Relaxed crystal structures

Cr3CN2 (Immm), relaxed in r2SCAN:
{"group": "Immm", "cell": {"a": 2.981, "b": 8.675, "c": 4.133}, "sites": [["C", "2a", 0, 0, 0], ["N", "4g", 0, 0.3343, 0], ["Cr", "2c", 0.5, 0.5, 0], ["Cr", "4h", 0, 0.338, 0.5]]}
